Relaxed surfaces of KV3S6 (P-62m)

Miller indices refer to the conventional cell with roughly a = 5.6 Å, c = 8.2 Å. A slab's termination, or an adsorbate's site, needn't be the most stable one. Unless it was free, the lattice is the bulk crystal's, which may come from another functional.

A (0001) slab (8 K, 48 S and 24 V atoms), relaxed in r2SCAN:
80
Lattice="9.6868 0 0 0 11.144 0 0 0 31.819" pbc="T T F"
K 0 0.106 8.103
K 4.845 6.517 8.05
S 3.228 1.884 10.374
S 6.46 1.884 10.374
S 0.001 1.968 10.393
S 1.613 4.682 10.374
S 4.845 4.691 10.392
S 8.075 4.682 10.375
S 0.001 7.51 10.376
S 3.221 7.465 10.391
S 6.469 7.465 10.392
S 1.631 10.234 10.396
S 8.057 10.234 10.396
S 4.844 10.289 10.371
V 1.598 0.971 11.846
V 4.844 0.992 11.828
V 8.09 0.971 11.847
V 3.239 3.744 11.842
V 6.45 3.744 11.843
V 0.001 3.804 11.84
V 1.583 6.532 11.842
V 8.106 6.532 11.842
V 4.845 6.56 11.848
V 0.001 9.343 11.851
V 3.267 9.325 11.85
V 6.422 9.325 11.85
S 3.231 1.881 13.301
S 6.457 1.881 13.301
S 0.001 1.954 13.302
S 1.616 4.673 13.306
S 4.844 4.72 13.302
S 8.073 4.673 13.307
S 0.001 7.511 13.312
S 3.226 7.452 13.301
S 6.463 7.451 13.301
S 1.622 10.242 13.303
S 8.067 10.242 13.303
S 4.844 10.307 13.31
K 0.001 0.061 15.903
K 4.844 2.84 15.911
K 0.001 5.633 15.916
K 4.844 8.412 15.908
S 0.001 1.939 18.507
S 3.226 1.88 18.518
S 6.463 1.879 18.518
S 1.622 4.67 18.516
S 4.844 4.735 18.509
S 8.067 4.67 18.516
S 0.001 7.526 18.517
S 3.231 7.453 18.518
S 6.457 7.453 18.518
S 1.616 10.245 18.513
S 8.073 10.245 18.512
S 4.844 10.292 18.517
V 1.583 0.96 19.977
V 4.845 0.988 19.971
V 8.106 0.96 19.977
V 0.001 3.771 19.968
V 3.267 3.753 19.969
V 6.422 3.753 19.969
V 1.598 6.543 19.973
V 8.09 6.543 19.972
V 4.844 6.564 19.991
V 3.239 9.316 19.977
V 6.45 9.316 19.976
V 0.001 9.376 19.979
S 0.001 1.938 21.443
S 3.221 1.893 21.428
S 6.469 1.893 21.427
S 1.631 4.662 21.423
S 4.844 4.717 21.448
S 8.057 4.662 21.423
S 0.001 7.54 21.426
S 3.228 7.456 21.445
S 6.46 7.456 21.445
S 1.613 10.254 21.445
S 4.845 10.263 21.427
S 8.075 10.254 21.444
K 0 5.678 23.716
K 4.845 0.945 23.768

A (0001) slab (4 K, 24 S and 12 V atoms, net moment 0.2 μB), relaxed in r2SCAN with the first 14 atoms held:
40
Lattice="5.572 0 0 0 9.6868 0 0 0 29.2171" pbc="T T F"
K 5.565 0 13.308
K 2.779 4.843 13.308
S 3.675 0 15.909
S 0.95 1.618 15.913
S 3.736 3.225 15.913
S 0.889 4.843 15.909
S 3.736 6.461 15.913
S 0.95 8.069 15.913
V 1.836 0 17.372
V 4.655 1.589 17.372
V 1.869 3.254 17.372
V 4.622 4.843 17.372
V 1.869 6.433 17.372
V 4.655 8.098 17.372
S 3.696 0 7.79
S 0.942 1.606 7.79
S 3.728 3.237 7.79
S 0.91 4.843 7.79
S 3.73 6.45 7.79
S 0.944 8.08 7.79
V 4.645 1.615 9.243
V 1.859 3.229 9.243
V 4.643 4.845 9.237
V 1.862 6.452 9.246
V 4.648 8.078 9.246
V 1.857 9.685 9.237
S 3.689 0.002 10.713
S 0.943 1.611 10.712
S 3.729 3.232 10.712
S 0.903 4.842 10.713
S 3.733 6.456 10.714
S 0.947 8.074 10.714
S 3.664 0 18.834
S 0.955 1.636 18.83
S 3.741 3.208 18.83
S 0.878 4.844 18.834
S 3.739 6.478 18.828
S 0.953 8.052 18.828
K 2.781 4.847 21.095
K 5.567 9.683 21.095
